Relaxed surfaces of CsN8Zr2Sc4Y (R-3m)

Miller indices refer to the conventional cell with roughly a = 3.3 Å, c = 68.7 Å. A slab's termination, or an adsorbate's site, needn't be the most stable one. Unless it was free, the lattice is the bulk crystal's, which may come from another functional.

A (0001) slab (2 Cs, 16 N, 8 Sc, 2 Y and 4 Zr atoms), relaxed in r2SCAN with the first 22 atoms held:
32
Lattice="3.2821 0 0 0 5.6848 0 0 0 39.2765" pbc="T T F"
N 0 0 13.076
N 1.641 2.842 13.076
Sc 0 1.895 14.343
Sc 1.641 4.737 14.343
N 1.641 0.947 15.627
N 0 3.79 15.627
Sc 0 0 16.906
Sc 1.641 2.842 16.906
N 0 1.895 18.192
N 1.641 4.737 18.192
Y 1.641 0.947 19.638
Y 0 3.79 19.638
N 0 0 21.084
N 1.641 2.842 21.084
Sc 0 1.895 22.37
Sc 1.641 4.737 22.37
N 1.641 0.947 23.649
N 0 3.79 23.649
Sc 0 0 24.934
Sc 1.641 2.842 24.934
N 0 1.895 26.201
N 1.641 4.737 26.201
Cs 0 0.121 8.47
N 1.641 4.765 10.645
N 0 1.87 10.696
Zr 0 3.777 11.583
Zr 1.641 0.961 11.675
Zr 1.641 0.934 27.601
Zr 0 3.803 27.693
N 0 0.025 28.58
N 1.641 2.815 28.632
Cs 0 1.774 30.807

A (1 0 -1 10) slab (4 Cs, 32 N, 16 Sc, 4 Y and 8 Zr atoms), relaxed in r2SCAN with the first 32 atoms held:
64
Lattice="3.2821 0 0 0 24.7794 0 0 0 29.6528" pbc="T T F"
N 1.641 2.163 12.42
Sc 1.641 12.211 12.364
Sc 0 3.707 12.807
N 0 13.744 12.755
Zr 1.641 15.439 13.079
N 1.641 5.257 13.191
N 0 21.993 13.443
Y 0 6.956 13.513
Cs 1.641 19.345 13.513
N 0 16.697 13.584
N 1.641 8.654 13.836
Zr 1.641 23.251 13.948
Sc 0 10.205 14.22
N 0 0.167 14.271
N 1.641 11.749 14.606
Sc 1.641 1.7 14.662
N 0 3.249 15.047
Sc 0 13.298 14.99
Sc 1.641 4.793 15.433
N 1.641 14.831 15.381
Zr 0 16.526 15.705
N 0 6.344 15.817
Y 1.641 8.042 16.14
Cs 0 20.432 16.14
N 1.641 23.08 16.069
N 1.641 17.784 16.21
N 0 9.741 16.462
Zr 0 24.338 16.574
Sc 1.641 11.291 16.846
N 1.641 1.254 16.898
N 0 12.836 17.232
Sc 0 2.787 17.289
N 0 20.327 8.052
Zr 1.641 21.374 8.591
N 0 23.08 9.223
Sc 1.641 24.415 9.624
Cs 0 18.331 9.722
N 0 1.232 10.004
Sc 1.641 2.649 10.332
N 0 4.238 10.652
N 1.641 20.924 10.706
Y 1.641 5.859 10.843
N 0 7.617 11.295
Zr 0 22.138 11.27
Sc 1.641 9.104 11.71
N 1.641 23.899 11.735
Sc 0 0.621 12.064
N 0 10.721 12.065
N 1.641 4.277 17.588
Sc 1.641 14.377 17.588
Sc 0 5.894 17.942
N 0 15.879 17.917
N 1.641 7.381 18.358
Zr 1.641 17.639 18.383
Y 0 9.139 18.81
N 0 18.853 18.947
N 1.641 10.76 19.001
Sc 0 12.349 19.321
N 1.641 13.766 19.649
Cs 1.641 21.447 19.931
Sc 0 15.363 20.029
N 1.641 16.698 20.43
Zr 0 18.403 21.062
N 1.641 19.451 21.601

A (10-17) slab (8 Cs, 64 N, 32 Sc, 8 Y and 16 Zr atoms), relaxed in r2SCAN with the first 46 atoms held:
128
Lattice="6.5642 0 0 -1.6411 23.8377 0 0 0 27.361" pbc="T T F"
Sc 1.641 6.174 12.047
Sc 4.923 6.174 12.047
N 1.641 13.176 11.991
N 4.923 13.176 11.991
Zr 1.641 20.003 11.986
Zr 4.923 20.003 11.986
Sc 0 14.675 12.543
Sc 3.282 14.675 12.543
N 0 7.671 12.599
N 3.282 7.671 12.599
N 0 21.198 12.627
N 3.282 21.198 12.627
Cs 0 0 12.849
Cs 3.282 0 12.849
N 1.641 2.64 13.07
N 4.923 2.64 13.07
N 1.641 16.167 13.098
N 4.923 16.167 13.098
Sc 1.641 9.163 13.154
Sc 4.923 9.163 13.154
Zr 0 3.834 13.711
Zr 3.282 3.834 13.711
N 0 10.662 13.706
N 3.282 10.662 13.706
Sc 0 17.664 13.65
Sc 3.282 17.664 13.65
N 1.641 5.484 14.219
N 4.923 5.484 14.219
Y 1.641 12.314 14.214
Y 4.923 12.314 14.214
N 1.641 19.145 14.208
N 4.923 19.145 14.208
N 0 13.967 14.721
N 3.282 13.967 14.721
Zr 0 20.794 14.717
Zr 3.282 20.794 14.717
Sc 0 6.964 14.777
Sc 3.282 6.964 14.777
N 1.641 8.462 15.33
N 4.923 8.462 15.33
Sc 1.641 15.466 15.274
Sc 4.923 15.466 15.274
N 1.641 21.989 15.357
N 4.923 21.989 15.357
Cs 1.641 0.791 15.579
Cs 4.923 0.791 15.579
Zr -0.025 2.939 8.311
N 0 9.475 8.339
Sc 0.003 16.374 8.433
Y 1.555 10.882 8.662
Y 5.009 10.882 8.662
N 1.452 4.117 8.876
N 5.079 4.116 8.893
N 1.488 17.602 8.881
N 5.084 17.601 8.879
Cs 0.147 23.368 9.088
N 0 12.407 9.273
N 3.282 12.451 9.292
Sc 3.274 5.375 9.435
Zr 3.284 18.939 9.371
Zr 0.005 19.157 9.471
Sc -0.005 5.561 9.594
Cs 3.386 22.748 9.728
N 1.721 20.327 9.83
N 4.856 20.313 9.837
N -0.002 1.881 9.997
N 1.707 6.907 10.008
N 4.85 6.906 10.008
Sc 1.708 13.839 9.984
Sc 4.856 13.838 9.984
Sc 0 8.469 10.179
N 0.001 15.363 10.287
N 3.255 1.737 10.509
Sc 3.281 8.261 10.546
N 3.283 15.28 10.512
N 1.669 9.937 10.826
N 4.895 9.937 10.827
Zr 4.824 2.953 10.94
Zr 1.701 2.978 10.95
Sc 1.678 16.798 10.958
Sc 4.888 16.797 10.957
N 3.278 4.616 11.398
N 3.283 18.303 11.369
Y 0 11.472 11.493
Y 3.282 11.453 11.451
N 0.004 18.394 11.454
N 0.002 4.768 11.56
N 3.28 16.9 15.674
N 0.003 3.406 15.823
N 3.284 3.458 15.756
Sc 3.282 9.957 15.807
N 0 16.972 15.755
Sc 0.001 10.036 15.908
Sc 1.632 18.44 16.296
Sc 4.932 18.452 16.301
Zr 1.618 4.564 16.489
Zr 4.952 4.559 16.491
N 1.619 11.435 16.467
N 4.946 11.435 16.467
N 3.28 19.769 16.683
N 0.002 6.356 16.795
N -0.012 20.011 16.79
Y 0 13.304 17.011
N 3.288 6.26 17.05
Y 3.282 13.14 17.235
Sc 1.572 7.712 17.309
Sc 4.994 7.713 17.306
N 1.611 14.811 17.355
N 4.953 14.812 17.355
Zr 1.549 21.416 17.391
Zr 5.017 21.449 17.452
Sc 3.282 16.253 17.801
N 3.283 9.13 17.867
Sc -0.002 16.452 17.896
N 0.002 9.223 17.979
N 0.023 22.543 18.16
N 1.783 17.692 18.275
N 4.78 17.69 18.274
Sc 1.815 10.517 18.427
Sc 4.751 10.517 18.427
N 1.801 4.206 18.526
N 4.766 4.178 18.523
Sc 3.28 19.065 18.729
N 3.239 21.307 18.782
Zr 3.293 5.289 18.998
N 3.283 11.744 19.01
Cs 0.059 2.134 19.226
Cs 1.487 22.699 20.724

A (10-17) slab (4 Cs, 32 N, 16 Sc, 4 Y and 8 Zr atoms), relaxed in r2SCAN with the first 29 atoms held:
64
Lattice="3.2821 0 0 -1.6411 23.8377 0 0 0 29.5872" pbc="T T F"
Sc 0 3.801 12.627
N 0 10.803 12.571
Zr 0 17.631 12.566
Sc 1.641 12.302 13.123
N 1.641 5.298 13.179
N 1.641 18.826 13.207
Cs 0 21.465 13.429
N 0 0.267 13.65
Sc 0 6.79 13.734
N 0 13.795 13.678
Sc 1.641 15.292 14.23
Zr 1.641 1.462 14.291
N 1.641 8.289 14.286
N 0 3.111 14.799
Y 0 9.942 14.794
N 0 16.772 14.788
N 1.641 11.594 15.301
Zr 1.641 18.422 15.297
Sc 1.641 4.592 15.357
N 0 6.089 15.91
Sc 0 13.093 15.854
N 0 19.616 15.937
Cs 1.641 22.256 16.159
N 1.641 1.058 16.38
N 1.641 14.585 16.408
Sc 1.641 7.581 16.464
Zr 0 2.253 17.021
N 0 9.08 17.016
Sc 0 16.083 16.961
N 1.641 23.011 8.103
Zr 1.641 0.168 8.774
N 1.641 7.096 9.111
Y 0 8.461 9.151
N 0 1.723 9.555
Cs 1.641 20.848 9.618
N 1.641 10.23 9.936
Sc 1.641 3.098 10.103
Sc 0 11.515 10.516
N 0 4.474 10.652
N 0 23.311 10.805
Sc 1.641 6.063 10.885
N 1.641 13.142 11.13
Zr 0 0.641 11.513
N 0 7.528 11.633
Sc 0 14.476 11.622
Y 1.641 9.098 11.977
N 1.641 16.118 12.113
N 1.641 2.3 12.169
N 1.641 3.856 17.542
N 1.641 17.548 17.457
Y 1.641 10.906 17.586
Sc 0 5.292 17.897
N 0 12.402 17.942
Zr 0 19.243 18.071
Sc 1.641 13.936 18.453
N 1.641 6.873 18.557
N 1.641 20.396 18.782
Sc 0 8.132 18.91
N 0 15.276 18.94
Sc 1.641 16.827 19.496
N 0 18.105 20.038
Cs 0 22.868 19.99
Zr 1.641 19.728 20.827
N 0 20.707 21.482

A (11-26) slab (7 Cs, 56 N, 28 Sc, 7 Y and 14 Zr atoms), relaxed in r2SCAN with the first 42 atoms held:
112
Lattice="5.6848 0 0 1.8949 23.1306 0 0 0 27.9891" pbc="T T F"
Zr 6.632 19.024 11.881
Sc 5.685 8.162 11.982
N 2.842 19.983 12.019
N 1.895 9.435 12.165
Y 3.79 10.867 12.37
Cs 4.737 22.432 12.37
N 5.685 12.298 12.575
N 4.737 1.75 12.721
Sc 1.895 13.571 12.758
Zr 0.947 2.71 12.859
N 3.79 14.837 12.939
N 2.842 4.138 13.063
Sc 5.685 16.109 13.121
Sc 4.737 5.392 13.243
N 1.895 17.363 13.301
N 0.947 6.663 13.425
Zr 3.79 18.791 13.506
Sc 2.842 7.929 13.607
N 5.685 19.75 13.644
N 4.737 9.203 13.789
Y 0.947 10.634 13.995
Cs 1.895 22.199 13.995
N 2.842 12.065 14.2
N 1.895 1.517 14.346
Sc 4.737 13.338 14.382
Zr 3.79 2.477 14.483
N 6.632 14.604 14.564
N 5.685 3.905 14.688
Sc 2.842 15.876 14.746
Sc 1.895 5.159 14.868
N 4.737 17.13 14.926
N 3.79 6.43 15.05
Zr 6.632 18.558 15.13
Sc 5.685 7.697 15.231
N 2.842 19.518 15.268
N 1.895 8.97 15.414
Y 3.79 10.401 15.619
Cs 4.737 21.966 15.619
N 5.685 11.832 15.824
N 4.737 1.284 15.97
Sc 1.895 13.105 16.007
Zr 0.947 2.244 16.108
Cs 4.048 3.474 7.023
N 0.472 4.9 8.393
Sc 2.108 6.014 8.707
Zr 6.798 19.152 8.723
N 2.761 20.08 8.676
N 3.964 7.344 8.806
Sc 5.737 8.5 8.945
N 1.916 9.865 8.996
Y 3.715 11.214 9.003
N 5.871 12.891 9.419
N 4.855 2.281 9.472
Zr 0.882 3.318 9.746
Sc 1.908 14.008 9.716
Sc 4.837 5.808 9.937
N 3.781 15.308 9.92
Cs 1.955 22.779 9.901
N 2.912 4.672 9.991
Sc 5.528 16.402 10.124
N 1.752 17.806 10.076
N 1.014 7.178 10.219
N 5.686 20.043 10.182
Sc 2.883 8.417 10.32
Zr 3.724 19.276 10.327
N 4.721 9.746 10.397
Y 0.941 11.102 10.606
N 2.908 12.476 10.772
Sc 4.755 13.711 11.043
N 1.898 1.991 11.107
Zr 3.792 2.884 11.1
N 6.638 15.074 11.313
N 5.762 4.346 11.466
Sc 2.853 16.301 11.527
N 4.708 17.587 11.624
Sc 1.989 5.602 11.717
N 3.849 6.918 11.904
N 3.731 14.35 16.085
Sc 5.59 15.666 16.272
N 2.872 3.681 16.365
Sc 4.727 4.966 16.462
N 1.818 16.922 16.523
N 0.942 6.193 16.676
Sc 2.824 7.556 16.946
Zr 3.788 18.384 16.889
N 5.682 19.277 16.882
N 4.672 8.791 17.217
Y 0.954 10.165 17.383
N 2.859 11.521 17.592
Zr 3.856 1.992 17.662
Sc 4.697 12.85 17.669
N 1.894 1.224 17.807
N 6.565 14.089 17.77
N 5.827 3.462 17.913
Sc 2.052 4.866 17.865
N 4.667 16.595 17.998
N 3.799 5.96 18.069
Sc 2.743 15.46 18.052
Cs 1.834 21.62 18.088
Zr 6.698 17.95 18.243
Sc 5.671 7.26 18.273
N 2.724 18.987 18.517
N 1.708 8.377 18.57
Y 3.865 10.054 18.986
N 5.664 11.403 18.993
Sc 1.843 12.768 19.044
N 3.615 13.923 19.183
N 4.818 1.188 19.314
Zr 0.782 2.116 19.267
Sc 5.471 15.254 19.282
N 1.423 16.368 19.596
Cs 3.532 17.793 20.967
